Relaxed crystal structures

RuGa3 (P42/mnm), relaxed in r2SCANh:
{"group": "P4_2/mnm", "cell": {"a": 6.444, "c": 6.706}, "sites": [["Ru", "4f", 0.1599, 0.1599, 0], ["Ga", "4c", 0, 0.5, 0], ["Ga", "8j", 0.3457, 0.3457, 0.2655]]}
